Relaxed surfaces of NaLi6Sn2 (Pnnm)

Miller indices refer to the conventional cell with roughly a = 8.3 Å, b = 8.6 Å, c = 4.8 Å. A slab's termination, or an adsorbate's site, needn't be the most stable one. Unless it was free, the lattice is the bulk crystal's, which may come from another functional.

A (010) slab (24 Li, 4 Na and 8 Sn atoms), relaxed in RPBE with the first 14 atoms held:
36
Lattice="8.4274 0 0 0 9.6577 0 0 0 23.5621" pbc="T T F"
Li 0.051 0 10.284
Li 0.051 4.829 10.284
Li 5.728 0 10.889
Li 5.728 4.829 10.889
Li 1.323 2.414 11.056
Li 1.323 7.243 11.056
Na 4.214 2.414 11.781
Na 4.214 7.243 11.781
Li 7.105 2.414 12.506
Li 7.105 7.243 12.506
Li 2.699 0 12.673
Li 2.699 4.829 12.673
Li 8.377 0 13.278
Li 8.377 4.829 13.278
Na 0.232 0 7.418
Li 6.218 4.829 8.23
Li 5.598 0 8.349
Li 1.306 2.855 8.422
Li 1.306 6.803 8.422
Li 4.264 2.503 8.818
Li 4.264 7.155 8.818
Sn 2.825 0 9.494
Sn 7.054 2.364 9.484
Sn 7.054 7.293 9.484
Sn 2.912 4.829 9.721
Sn 5.516 0 13.841
Sn 1.373 2.465 14.078
Sn 5.602 4.829 14.068
Sn 1.373 7.193 14.078
Li 4.163 2.326 14.744
Li 4.163 7.331 14.744
Li 7.121 1.974 15.14
Li 7.121 7.684 15.14
Li 2.829 4.829 15.213
Li 2.21 0 15.332
Na 8.195 4.829 16.145

A (010) slab with H added as an adsorbate (1 H, 24 Li, 4 Na and 8 Sn atoms), relaxed in RPBE with the first 23 atoms held:
37
Lattice="8.4274 0 0 0 9.6577 0 0 0 23.5621" pbc="T T F"
Na 0.232 0 6.168
Li 6.218 4.829 6.98
Li 5.598 0 7.099
Li 1.306 2.855 7.172
Li 1.306 6.803 7.172
Li 4.264 2.503 7.568
Li 4.264 7.155 7.568
Sn 2.825 0 8.244
Sn 7.054 2.364 8.234
Sn 7.054 7.293 8.234
Sn 2.912 4.829 8.471
Li 0.051 0 9.034
Li 0.051 4.829 9.034
Li 5.728 0 9.639
Li 5.728 4.829 9.639
Li 1.323 2.414 9.806
Li 1.323 7.243 9.806
Na 4.214 2.414 10.531
Na 4.214 7.243 10.531
Li 7.105 2.414 11.256
Li 7.105 7.243 11.256
Li 2.699 0 11.423
Li 2.699 4.829 11.423
Li 0.019 0 11.929
Li 8.386 4.829 11.93
Sn 5.598 0 12.456
Sn 5.507 4.829 12.712
Sn 1.384 2.49 12.779
Sn 1.384 7.168 12.779
Li 4.179 2.188 13.566
Li 4.179 7.47 13.566
Li 2.81 4.829 13.985
Li 7.416 1.377 14.263
Li 7.416 8.281 14.263
Li 1.428 0 14.442
Na 8.01 4.829 14.754
H 8.196 0 15.217

A (010) slab with H added as an adsorbate (1 H, 24 Li, 4 Na and 8 Sn atoms), relaxed in RPBE with the first 23 atoms held:
37
Lattice="8.4274 0 0 0 9.6577 0 0 0 23.5621" pbc="T T F"
Na 0.232 0 6.168
Li 6.218 4.829 6.98
Li 5.598 0 7.099
Li 1.306 2.855 7.172
Li 1.306 6.803 7.172
Li 4.264 2.503 7.568
Li 4.264 7.155 7.568
Sn 2.825 0 8.244
Sn 7.054 2.364 8.234
Sn 7.054 7.293 8.234
Sn 2.912 4.829 8.471
Li 0.051 0 9.034
Li 0.051 4.829 9.034
Li 5.728 0 9.639
Li 5.728 4.829 9.639
Li 1.323 2.414 9.806
Li 1.323 7.243 9.806
Na 4.214 2.414 10.531
Na 4.214 7.243 10.531
Li 7.105 2.414 11.256
Li 7.105 7.243 11.256
Li 2.699 0 11.423
Li 2.699 4.829 11.423
Li 8.414 4.829 12.086
Li 8.418 0 12.452
Sn 5.438 0 12.682
Sn 5.632 4.829 12.836
Sn 1.4 2.453 12.855
Sn 1.4 7.205 12.855
Li 4.176 2.421 13.481
Li 4.176 7.237 13.481
H 6.964 0 13.805
Li 7.089 2.127 13.872
Li 7.089 7.531 13.872
Li 2.838 4.829 13.955
Li 2.432 0 14.113
Na 8.294 4.829 14.944

A (010) slab with H added as an adsorbate (1 H, 24 Li, 4 Na and 8 Sn atoms), relaxed in RPBE with the first 23 atoms held:
37
Lattice="8.4274 0 0 0 9.6577 0 0 0 23.5621" pbc="T T F"
Na 0.232 0 6.168
Li 6.218 4.829 6.98
Li 5.598 0 7.099
Li 1.306 2.855 7.172
Li 1.306 6.803 7.172
Li 4.264 2.503 7.568
Li 4.264 7.155 7.568
Sn 2.825 0 8.244
Sn 7.054 2.364 8.234
Sn 7.054 7.293 8.234
Sn 2.912 4.829 8.471
Li 0.051 0 9.034
Li 0.051 4.829 9.034
Li 5.728 0 9.639
Li 5.728 4.829 9.639
Li 1.323 2.414 9.806
Li 1.323 7.243 9.806
Na 4.214 2.414 10.531
Na 4.214 7.243 10.531
Li 7.105 2.414 11.256
Li 7.105 7.243 11.256
Li 2.699 0 11.423
Li 2.699 4.829 11.423
Li 8.384 4.808 12.124
Li 8.398 9.641 12.43
Sn 5.496 9.592 12.656
Sn 5.601 4.837 12.824
Sn 1.36 2.433 12.875
Sn 1.362 7.178 12.862
Li 4.165 2.384 13.46
Li 4.134 7.229 13.491
Li 7.019 7.371 13.843
Li 6.994 2.251 13.85
Li 2.823 4.797 13.961
H 5.458 1.121 14.113
Li 2.337 9.626 14.085
Na 8.316 4.811 14.988

A (010) slab with H added as an adsorbate (1 H, 24 Li, 4 Na and 8 Sn atoms), relaxed in RPBE with the first 23 atoms held:
37
Lattice="8.4274 0 0 0 9.6577 0 0 0 23.5621" pbc="T T F"
Na 0.232 0 6.168
Li 6.218 4.829 6.98
Li 5.598 0 7.099
Li 1.306 2.855 7.172
Li 1.306 6.803 7.172
Li 4.264 2.503 7.568
Li 4.264 7.155 7.568
Sn 2.825 0 8.244
Sn 7.054 2.364 8.234
Sn 7.054 7.293 8.234
Sn 2.912 4.829 8.471
Li 0.051 0 9.034
Li 0.051 4.829 9.034
Li 5.728 0 9.639
Li 5.728 4.829 9.639
Li 1.323 2.414 9.806
Li 1.323 7.243 9.806
Na 4.214 2.414 10.531
Na 4.214 7.243 10.531
Li 7.105 2.414 11.256
Li 7.105 7.243 11.256
Li 2.699 0 11.423
Li 2.699 4.829 11.423
Li 0.023 4.829 12.157
Li 0.107 0 12.64
Sn 5.729 0 12.567
Sn 1.47 2.464 12.877
Sn 5.692 4.829 12.882
Sn 1.47 7.194 12.877
Li 4.266 2.335 13.444
Li 4.266 7.322 13.444
Li 7.165 2.299 13.837
Li 7.165 7.359 13.837
H 4.475 0 13.956
Li 2.966 4.829 13.957
Li 2.457 0 14.151
Na 0.038 4.829 15.028

A (010) slab with OH added as an adsorbate (1 H, 24 Li, 4 Na, 1 O and 8 Sn atoms), relaxed in RPBE with the first 23 atoms held:
38
Lattice="8.4274 0 0 0 9.6577 0 0 0 23.5621" pbc="T T F"
Na 0.232 0 6.168
Li 6.218 4.829 6.98
Li 5.598 0 7.099
Li 1.306 2.855 7.172
Li 1.306 6.803 7.172
Li 4.264 2.503 7.568
Li 4.264 7.155 7.568
Sn 2.825 0 8.244
Sn 7.054 2.364 8.234
Sn 7.054 7.293 8.234
Sn 2.912 4.829 8.471
Li 0.051 0 9.034
Li 0.051 4.829 9.034
Li 5.728 0 9.639
Li 5.728 4.829 9.639
Li 1.323 2.414 9.806
Li 1.323 7.243 9.806
Na 4.214 2.414 10.531
Na 4.214 7.243 10.531
Li 7.105 2.414 11.256
Li 7.105 7.243 11.256
Li 2.699 0 11.423
Li 2.699 4.829 11.423
Li 0.018 0 11.921
Li 8.376 4.829 11.915
Sn 5.608 0 12.471
Sn 5.501 4.829 12.71
Sn 1.386 2.493 12.78
Sn 1.386 7.165 12.78
Li 4.191 2.203 13.556
Li 4.191 7.455 13.556
Li 2.815 4.829 13.989
Li 7.422 1.367 14.346
Li 7.422 8.291 14.346
Li 1.436 0 14.503
Na 8.017 4.829 14.724
O 8.203 0 15.417
H 8.143 0 16.382

A (010) slab with OH added as an adsorbate (1 H, 24 Li, 4 Na, 1 O and 8 Sn atoms), relaxed in RPBE with the first 23 atoms held:
38
Lattice="8.4274 0 0 0 9.6577 0 0 0 23.5621" pbc="T T F"
Na 0.232 0 6.168
Li 6.218 4.829 6.98
Li 5.598 0 7.099
Li 1.306 2.855 7.172
Li 1.306 6.803 7.172
Li 4.264 2.503 7.568
Li 4.264 7.155 7.568
Sn 2.825 0 8.244
Sn 7.054 2.364 8.234
Sn 7.054 7.293 8.234
Sn 2.912 4.829 8.471
Li 0.051 0 9.034
Li 0.051 4.829 9.034
Li 5.728 0 9.639
Li 5.728 4.829 9.639
Li 1.323 2.414 9.806
Li 1.323 7.243 9.806
Na 4.214 2.414 10.531
Na 4.214 7.243 10.531
Li 7.105 2.414 11.256
Li 7.105 7.243 11.256
Li 2.699 0 11.423
Li 2.699 4.829 11.423
Li 8.414 4.846 12.233
Li 8.415 9.64 12.246
Sn 5.539 4.997 12.623
Sn 5.513 9.537 12.592
Sn 1.43 2.415 12.857
Sn 1.385 7.231 12.853
Li 4.127 7.275 13.547
Li 7.09 7.355 13.895
Li 2.705 4.769 14.011
Li 2.582 0.063 14.052
Li 5.005 2.449 14.183
Li 7.342 1.138 14.558
Na 7.609 4.118 15.037
O 6.325 2.31 15.566
H 6.013 2.053 16.445

A (010) slab (24 Li, 4 Na and 8 Sn atoms), relaxed in RPBE with the first 23 atoms held:
36
Lattice="8.4274 0 0 0 9.6577 0 0 0 23.5621" pbc="T T F"
Na 0.232 0 6.168
Li 6.218 4.829 6.98
Li 5.598 0 7.099
Li 1.306 2.855 7.172
Li 1.306 6.803 7.172
Li 4.264 2.503 7.568
Li 4.264 7.155 7.568
Sn 2.825 0 8.244
Sn 7.054 2.364 8.234
Sn 7.054 7.293 8.234
Sn 2.912 4.829 8.471
Li 0.051 0 9.034
Li 0.051 4.829 9.034
Li 5.728 0 9.639
Li 5.728 4.829 9.639
Li 1.323 2.414 9.806
Li 1.323 7.243 9.806
Na 4.214 2.414 10.531
Na 4.214 7.243 10.531
Li 7.105 2.414 11.256
Li 7.105 7.243 11.256
Li 2.699 0 11.423
Li 2.699 4.829 11.423
Li 8.396 4.829 12.087
Li 8.399 0 12.387
Sn 5.506 0 12.645
Sn 5.615 4.829 12.828
Sn 1.378 2.466 12.863
Sn 1.378 7.191 12.863
Li 4.179 2.36 13.479
Li 4.179 7.298 13.479
Li 7.059 2.103 13.897
Li 7.059 7.555 13.897
Li 2.845 4.829 13.978
Li 2.439 0 14.09
Na 8.263 4.829 14.951

A (010) slab with Na5 beyond the crystal's formula (12 Li, 7 Na and 4 Sn atoms), relaxed in r2SCAN:
23
Lattice="4.7473 0 0 0 8.2866 0 0 0 25.1844" pbc="T T F"
Na 0 6.337 6.887
Na 2.374 0.814 7.175
Na 2.374 4.117 8.247
Li 2.374 6.854 9.32
Li 0 2.631 9.466
Li 0 8.209 9.756
Sn 0 5.427 10.268
Sn 2.374 1.318 10.472
Li 2.374 4.061 11.042
Li 2.374 6.734 11.791
Li 0 2.869 11.97
Na 0 0 12.592
Li 0 5.418 13.214
Li 2.374 1.552 13.393
Li 2.374 4.226 14.142
Sn 2.374 6.969 14.712
Sn 0 2.86 14.916
Li 0 0.078 15.428
Li 0 5.656 15.718
Li 2.374 1.433 15.865
Na 2.374 4.169 16.938
Na 2.374 7.473 18.01
Na 0 1.949 18.297

A (010) slab with Na3 beyond the crystal's formula (18 Li, 6 Na and 6 Sn atoms), relaxed in r2SCAN:
30
Lattice="4.7473 0 0 0 8.2866 0 0 0 29.1554" pbc="T T F"
Na 0 3.118 7.128
Na 0 7.989 7.889
Li 2.374 1.392 9.235
Li 0 5.497 9.367
Li 2.374 4.167 9.56
Sn 2.374 6.921 10.144
Sn 0 2.786 10.259
Li 0 0.049 10.736
Li 2.374 1.25 11.769
Li 0 5.738 11.758
Na 2.374 4.128 12.355
Li 2.374 6.966 13.208
Li 0 2.679 13.331
Li 0 8.26 13.97
Sn 0 5.501 14.539
Sn 2.374 1.357 14.616
Li 2.374 4.116 15.186
Li 2.374 6.823 15.825
Li 0 2.823 15.948
Na 0 8.271 16.8
Li 2.374 1.594 17.397
Li 0 5.394 17.387
Li 2.374 4.192 18.419
Sn 2.374 6.929 18.897
Sn 0 2.778 19.011
Li 0 0.024 19.596
Li 2.374 1.354 19.789
Li 0 5.535 19.92
Na 2.374 3.846 21.267
Na 2.374 7.262 22.027

A (010) slab with Li2Na5 beyond the crystal's formula (14 Li, 7 Na and 4 Sn atoms), relaxed in r2SCAN:
25
Lattice="4.7473 0 0 0 8.2866 0 0 0 26.4054" pbc="T T F"
Na 0 2.187 6.298
Na 0 6.701 7.514
Li 2.374 0.996 8.354
Na 2.374 4.191 8.606
Li 0 2.685 9.912
Li 2.374 6.872 10.007
Li 0 8.272 10.342
Sn 0 5.488 10.904
Sn 2.374 1.34 11.097
Li 2.374 4.095 11.542
Li 0 2.875 12.511
Li 2.374 6.729 12.485
Na 0 0 13.203
Li 2.374 1.557 13.921
Li 0 5.412 13.894
Li 2.374 4.192 14.864
Sn 2.374 6.946 15.309
Sn 0 2.798 15.501
Li 0 0.015 16.063
Li 2.374 1.415 16.398
Li 0 5.602 16.493
Na 2.374 4.095 17.8
Li 2.374 7.291 18.051
Na 0 1.586 18.891
Na 0 6.1 20.107

A (010) slab with Na beyond the crystal's formula (18 Li, 4 Na and 6 Sn atoms), relaxed in r2SCAN:
28
Lattice="4.7473 0 0 0 8.2866 0 0 0 27.7201" pbc="T T F"
Na 0 0.149 7.372
Li 0 5.507 8.393
Li 2.374 1.462 8.698
Li 2.374 4.174 8.772
Sn 2.374 6.945 9.363
Sn 0 2.794 9.547
Li 0 0.04 10.168
Li 0 5.639 10.904
Li 2.374 1.225 11.17
Na 2.374 4.096 11.576
Li 2.374 6.928 12.446
Li 0 2.652 12.595
Li 0 8.232 13.313
Sn 0 5.469 13.748
Sn 2.374 1.326 13.972
Li 2.374 4.089 14.407
Li 2.374 6.795 15.125
Li 0 2.784 15.274
Na 0 8.239 16.145
Li 0 5.368 16.551
Li 2.374 1.496 16.816
Li 2.374 4.183 17.552
Sn 2.374 6.937 18.174
Sn 0 2.802 18.357
Li 0 0.03 18.948
Li 0 5.605 19.022
Li 2.374 1.363 19.327
Na 2.374 4.292 20.348

A (010) slab with Li2Na4 beyond the crystal's formula (38 Li, 10 Na and 12 Sn atoms), relaxed in r2SCAN:
60
Lattice="8.2866 0 0 0 9.4946 0 0 0 29.4844" pbc="T T F"
Na 2.198 2.566 7.403
Na 2.057 6.93 7.382
Na 5.297 8.938 7.361
Li 5.197 5.122 7.795
Li 6.955 2.371 9.249
Li 7.065 7.107 9.398
Li 2.889 4.758 9.543
Li 2.895 9.486 9.465
Li 0.131 0 9.712
Li 0.13 4.737 9.726
Sn 5.715 0 10.402
Sn 1.469 2.365 10.422
Li 4.266 2.373 10.39
Sn 5.725 4.741 10.44
Li 4.279 7.119 10.379
Sn 1.473 7.125 10.491
Li 6.901 2.374 11.799
Li 6.874 7.121 11.882
Li 3.202 4.781 12.017
Li 3.177 9.462 11.963
Na 0.251 4.751 12.565
Na 0.243 9.491 12.556
Li 5.727 0.006 13.404
Li 5.75 4.741 13.417
Li 1.682 2.371 13.468
Li 1.67 7.124 13.484
Li 4.403 2.377 14.015
Li 4.401 7.119 14.026
Sn 7.165 2.374 14.662
Sn 7.159 7.119 14.705
Sn 3.015 0.002 14.779
Sn 3.021 4.747 14.822
Li 0.258 0.001 15.459
Li 0.26 4.744 15.469
Li 5.825 4.75 16.016
Li 5.813 9.491 16
Li 1.606 2.38 16.067
Li 1.584 7.115 16.081
Na 4.394 2.37 16.919
Na 4.387 7.125 16.928
Li 7.345 2.34 17.467
Li 7.32 7.154 17.521
Li 2.731 0 17.602
Li 2.758 4.747 17.685
Sn 1.581 2.38 19.045
Sn 5.616 9.491 18.993
Li 0.136 0.002 19.106
Li 0.122 4.748 19.094
Sn 5.613 4.756 19.063
Sn 1.572 7.121 19.083
Li 4.273 2.384 19.758
Li 4.274 7.121 19.773
Li 7.032 2.363 19.941
Li 7.039 7.13 20.019
Li 2.921 0.014 20.086
Li 2.812 4.75 20.236
Li 1.053 1.999 21.69
Na 6.201 0.191 22.103
Na 6.342 4.555 22.081
Na 1.154 7.678 22.124

A (010) slab with Li2 beyond the crystal's formula (38 Li, 6 Na and 12 Sn atoms), relaxed in r2SCAN:
56
Lattice="8.2866 0 0 0 9.4946 0 0 0 27.7201" pbc="T T F"
Na 4.015 2.358 7.32
Li 4.104 7.119 8.087
Li 6.946 7.106 8.303
Li 6.919 2.379 8.412
Li 2.694 4.766 8.609
Li 2.704 9.467 8.639
Li 8.27 9.489 8.712
Li 8.265 4.745 8.821
Sn 5.472 4.779 9.374
Sn 5.483 9.456 9.366
Sn 1.365 2.369 9.533
Sn 1.397 7.118 9.539
Li 4.123 2.369 10.108
Li 4.089 7.12 10.567
Li 6.826 7.107 10.847
Li 6.772 2.386 10.928
Li 2.882 0.065 11.146
Li 2.876 4.679 11.117
Na 0.017 9.488 11.475
Na 0.039 4.753 11.619
Li 5.471 4.765 12.436
Li 5.491 9.476 12.451
Li 1.463 2.363 12.6
Li 1.494 7.132 12.577
Li 4.18 2.374 13.276
Li 4.184 7.12 13.468
Sn 6.95 7.119 13.74
Sn 6.937 2.375 13.772
Sn 2.794 4.746 13.948
Sn 2.807 0.002 13.98
Li 0.041 0.001 14.252
Li 0.036 4.747 14.444
Li 5.606 4.758 15.12
Li 5.638 9.484 15.143
Li 1.328 2.356 15.284
Li 1.347 7.139 15.269
Na 4.183 2.368 16.101
Na 4.16 7.128 16.245
Li 7.019 2.441 16.603
Li 7.025 7.056 16.574
Li 2.628 4.735 16.792
Li 2.682 0.014 16.873
Li 8.232 0.001 17.153
Li 8.267 4.752 17.613
Sn 5.54 0.003 18.181
Sn 5.508 4.752 18.187
Sn 1.329 2.342 18.346
Sn 1.34 7.159 18.354
Li 4.122 2.376 18.9
Li 4.127 7.126 19.008
Li 6.837 2.355 19.111
Li 6.847 7.148 19.081
Li 2.775 4.741 19.308
Li 2.803 0.015 19.417
Li 8.247 0.002 19.633
Na 8.159 4.763 20.401

A (010) slab with Li8Sn2 beyond the crystal's formula (20 Li, 2 Na and 6 Sn atoms), relaxed in r2SCAN:
28
Lattice="4.7473 0 0 0 8.2866 0 0 0 27.7201" pbc="T T F"
Li 0 0.038 8.068
Li 0 5.491 8.317
Li 2.374 1.432 8.541
Li 2.374 4.153 8.772
Sn 2.374 6.963 9.38
Sn 0 2.735 9.532
Li 0 0.026 10.535
Li 0 5.609 10.863
Li 2.374 1.307 11.087
Na 2.374 4.135 11.532
Li 2.374 6.972 12.438
Li 0 2.673 12.582
Li 0 8.265 13.431
Sn 0 5.504 13.759
Sn 2.374 1.361 13.961
Li 2.374 4.122 14.289
Li 2.374 6.816 15.138
Li 0 2.828 15.282
Na 0 8.279 16.188
Li 0 5.45 16.633
Li 2.374 1.466 16.857
Li 2.374 4.169 17.185
Sn 2.374 6.878 18.188
Sn 0 2.819 18.34
Li 0 0.01 18.948
Li 0 5.575 19.179
Li 2.374 1.348 19.403
Li 2.374 4.182 19.652

A (010) slab with Li14Sn4 beyond the crystal's formula (38 Li, 4 Na and 12 Sn atoms), relaxed in r2SCAN:
54
Lattice="9.4946 0 0 4.7473 8.2866 0 0 0 27.7201" pbc="T T F"
Li 7.098 1.698 8.176
Li 11.871 4.163 8.158
Li 2.398 1.342 8.345
Li 4.931 5.481 8.348
Li 9.318 5.506 8.328
Li 9.454 0.023 8.664
Li 4.794 0.027 8.865
Sn 4.669 2.793 9.479
Sn 9.576 2.786 9.451
Sn 11.872 6.828 9.464
Sn 7.123 6.98 9.601
Li 7.126 4.182 9.66
Li 11.872 4.169 10.666
Li 2.388 1.442 10.925
Li 7.093 1.578 10.855
Li 4.852 5.399 11.003
Li 9.398 5.404 11.005
Na 14.19 8.276 11.454
Na 9.522 8.249 11.739
Li 4.694 2.821 12.44
Li 9.546 2.795 12.456
Li 11.89 6.758 12.522
Li 7.093 6.862 12.574
Li 7.125 4.111 13.049
Li 2.368 4.094 13.494
Sn 2.375 1.345 13.83
Sn 7.117 1.348 13.781
Sn 4.749 5.488 13.89
Sn 9.491 5.491 13.939
Li 4.742 8.237 14.226
Li 9.498 8.255 14.671
Li 4.719 2.719 15.146
Li 9.517 2.614 15.199
Li 11.92 6.938 15.264
Li 7.068 6.964 15.28
Na 7.149 4.105 15.981
Na 11.817 4.133 16.266
Li 2.478 1.256 16.717
Li 7.024 1.26 16.715
Li 4.762 5.585 16.795
Li 9.467 5.721 16.865
Li 9.498 0.025 17.054
Li 4.753 0.039 18.06
Sn 4.749 2.837 18.119
Sn 7.043 6.936 18.241
Sn 9.499 2.685 18.256
Sn 11.95 6.929 18.269
Li 7.168 4.17 18.855
Li 11.828 4.167 19.056
Li 2.557 1.338 19.372
Li 6.944 1.363 19.392
Li 4.772 5.485 19.376
Li 9.471 5.841 19.545
Li 9.497 0.02 19.562

A (010) slab (36 Li, 6 Na and 12 Sn atoms), relaxed in r2SCAN:
54
Lattice="8.2866 0 0 0 9.4946 0 0 0 27.7201" pbc="T T F"
Na 4.064 7.125 7.412
Li 6.63 2.39 8.222
Li 2.782 0.232 8.442
Li 2.771 4.515 8.427
Li 6.971 7.117 8.398
Li 8.257 0.053 8.734
Li 8.256 4.707 8.842
Sn 5.524 9.442 9.448
Sn 5.51 4.807 9.46
Sn 1.399 7.128 9.468
Sn 1.293 2.374 9.636
Li 4.121 2.377 9.729
Li 4.085 7.128 10.245
Li 6.78 2.383 10.882
Li 6.762 7.11 10.943
Li 2.887 4.691 11.047
Li 2.915 0.068 11.058
Na 0.024 9.481 11.571
Na 0.033 4.752 11.719
Li 5.471 4.775 12.431
Li 1.519 7.133 12.532
Li 5.495 9.468 12.45
Li 1.438 2.361 12.586
Li 4.181 2.381 13.072
Li 4.208 7.115 13.298
Sn 6.918 2.373 13.794
Sn 6.967 7.12 13.8
Sn 2.824 0.001 13.92
Sn 2.775 4.748 13.926
Li 0.065 0.006 14.422
Li 0.038 4.74 14.648
Li 5.581 4.76 15.134
Li 5.662 9.482 15.189
Li 1.328 2.346 15.289
Li 1.352 7.147 15.27
Na 4.176 2.369 16.001
Na 4.167 7.134 16.149
Li 7.03 2.43 16.673
Li 7.058 7.053 16.662
Li 2.619 0.011 16.778
Li 2.637 4.738 16.838
Li 8.229 9.488 17.475
Li 8.264 4.744 17.991
Sn 5.437 4.747 18.084
Sn 1.367 2.314 18.26
Sn 1.381 7.174 18.272
Sn 5.542 9.487 18.252
Li 4.112 2.414 18.878
Li 4.114 7.068 18.986
Li 2.828 0.004 19.322
Li 6.914 2.606 19.293
Li 6.925 6.889 19.278
Li 2.486 4.731 19.498
Na 8.207 9.491 20.308

A (010) slab with Li4Na3Sn2 beyond the crystal's formula (34 Li, 8 Na and 12 Sn atoms), relaxed in r2SCAN:
54
Lattice="9.4946 0 0 4.7473 8.2866 0 0 0 27.7201" pbc="T T F"
Na 11.865 4.206 7.443
Na 7.112 1.743 7.671
Li 2.384 1.31 8.435
Li 4.958 5.531 8.448
Li 9.299 5.539 8.471
Li 9.48 0.025 8.839
Li 4.771 0.027 8.915
Sn 4.665 2.796 9.458
Sn 9.579 2.79 9.471
Sn 11.873 6.873 9.463
Li 7.124 4.179 9.734
Sn 7.125 6.976 9.677
Li 11.872 4.195 10.276
Li 7.11 1.491 10.723
Li 2.378 1.479 10.973
Li 4.817 5.396 11.039
Li 9.426 5.383 11.082
Na 14.222 8.256 11.642
Na 9.504 8.246 11.763
Li 4.728 2.812 12.409
Li 9.512 2.781 12.46
Li 11.876 6.761 12.529
Li 7.107 6.84 12.62
Li 7.127 4.101 13.052
Li 2.361 4.077 13.261
Sn 7.117 1.33 13.737
Sn 2.37 1.333 13.833
Sn 4.744 5.477 13.887
Sn 9.491 5.473 13.983
Li 4.734 8.22 14.459
Li 9.501 8.244 14.668
Li 4.734 2.697 15.1
Li 9.503 2.618 15.191
Li 11.886 6.924 15.26
Li 7.101 6.955 15.311
Na 7.13 4.103 15.957
Na 11.848 4.112 16.078
Li 7.053 1.24 16.638
Li 2.443 1.253 16.682
Li 4.751 5.622 16.747
Li 9.484 5.634 16.997
Li 9.499 0.051 17.444
Li 4.75 0.036 17.986
Sn 4.752 2.833 18.043
Sn 11.952 6.933 18.249
Sn 9.499 2.729 18.257
Sn 7.039 6.939 18.262
Li 7.145 4.17 18.805
Li 11.853 4.168 18.881
Li 6.925 1.396 19.249
Li 2.585 1.388 19.272
Li 4.758 5.453 19.285
Na 9.486 5.886 20.049
Na 9.491 0.063 20.277

A (010) slab with Li4Na4Sn2 beyond the crystal's formula (16 Li, 6 Na and 6 Sn atoms), relaxed in r2SCAN:
28
Lattice="4.7473 0 0 0 8.2866 0 0 0 27.7201" pbc="T T F"
Na 0 0.298 7.415
Na 0 5.304 7.732
Li 2.374 1.481 8.728
Li 2.374 4.151 9.051
Sn 2.374 6.97 9.31
Sn 0 2.741 9.657
Li 0 0.008 10.192
Li 0 5.572 10.685
Li 2.374 1.273 11.188
Na 2.374 4.115 11.759
Li 2.374 6.941 12.384
Li 0 2.681 12.667
Li 0 8.274 13.215
Sn 0 5.504 13.704
Sn 2.374 1.361 14.016
Li 2.374 4.131 14.505
Li 2.374 6.825 15.053
Li 0 2.798 15.336
Na 0 8.258 15.962
Li 0 5.417 16.532
Li 2.374 1.429 17.035
Li 2.374 4.151 17.529
Sn 2.374 6.884 18.064
Sn 0 2.827 18.41
Li 0 0.008 18.669
Li 0 5.624 18.992
Na 2.374 1.161 19.988
Na 2.374 4.442 20.305

A (010) slab with Na6Sn2 beyond the crystal's formula (12 Li, 8 Na and 6 Sn atoms), relaxed in r2SCAN:
26
Lattice="4.7473 0 0 0 8.2866 0 0 0 26.2847" pbc="T T F"
Na 0 6.384 7.013
Na 2.374 1.095 7.225
Na 2.374 4.187 7.585
Sn 0 2.717 8.904
Sn 2.374 6.888 8.971
Li 0 0.007 9.346
Li 0 5.59 10.098
Li 2.374 1.212 10.321
Na 2.374 4.09 10.888
Li 0 2.624 11.837
Li 2.374 6.89 11.794
Li 0 8.19 12.447
Sn 0 5.441 13.071
Sn 2.374 1.298 13.213
Li 2.374 4.047 13.838
Li 2.374 6.768 14.448
Li 0 2.747 14.49
Na 0 8.233 15.396
Li 0 5.355 15.963
Li 2.374 1.446 16.187
Li 2.374 4.15 16.939
Sn 0 2.744 17.314
Sn 2.374 6.861 17.381
Na 0 0.044 18.699
Na 0 5.238 19.06
Na 2.374 2.241 19.271

A (100) slab (48 Li, 8 Na and 16 Sn atoms), relaxed in r2SCAN+rVV10:
72
Lattice="8.5678 0 0 0 9.4666 0 0 0 31.4191" pbc="T T F"
Na 3.8 2.367 7.347
Li 2.268 7.1 7.533
Li 0.475 2.367 7.94
Li 7.836 4.926 8.815
Li 7.836 9.274 8.815
Sn 2.118 0.081 8.92
Sn 2.118 4.653 8.92
Li 4.918 4.933 8.939
Li 4.918 9.267 8.939
Sn 6.534 2.367 9.846
Li 0.845 7.1 10.091
Li 3.625 2.367 10.249
Li 3.552 7.1 10.232
Sn 6.461 7.1 10.229
Li 0.965 2.367 10.404
Li 5.788 0.076 11.489
Li 5.788 4.657 11.489
Li 2.813 0.006 11.633
Li 2.813 4.728 11.633
Na 0.015 4.772 11.6
Na 0.015 9.427 11.6
Li 4.978 7.1 12.833
Li 4.982 2.367 12.914
Sn 2.071 2.367 13.047
Li 7.675 2.367 12.966
Sn 2.045 7.1 13.028
Li 7.663 7.1 13.013
Li 3.394 0.011 14.299
Sn 6.34 0.01 14.294
Li 3.394 4.723 14.299
Sn 6.34 4.724 14.294
Li 0.707 0.005 14.422
Li 0.707 4.728 14.422
Li 7.125 2.367 15.63
Li 7.065 7.1 15.638
Na 4.294 2.367 15.742
Na 4.274 7.1 15.677
Li 1.503 2.367 15.781
Li 1.443 7.1 15.789
Li 7.861 4.738 16.997
Li 7.861 9.462 16.997
Sn 2.228 4.743 17.125
Li 5.174 4.744 17.12
Sn 2.228 9.457 17.125
Li 5.174 9.456 17.12
Li 0.905 2.367 18.406
Sn 6.523 2.367 18.391
Sn 6.497 7.1 18.372
Li 0.893 7.1 18.453
Li 3.586 7.1 18.505
Li 3.59 2.367 18.586
Na 8.553 0.039 19.819
Li 5.755 4.739 19.786
Na 8.553 4.694 19.819
Li 5.755 9.461 19.786
Li 2.779 4.81 19.93
Li 2.779 9.39 19.93
Li 7.602 7.1 21.015
Sn 2.107 2.367 21.19
Li 5.016 2.367 21.187
Li 4.943 7.1 21.17
Li 7.723 2.367 21.328
Sn 2.034 7.1 21.573
Li 3.65 0.2 22.48
Li 3.65 4.534 22.48
Sn 6.45 4.814 22.5
Sn 6.45 9.386 22.5
Li 0.731 0.192 22.604
Li 0.731 4.541 22.604
Li 8.092 7.1 23.479
Li 6.3 2.367 23.886
Na 4.768 7.1 24.072
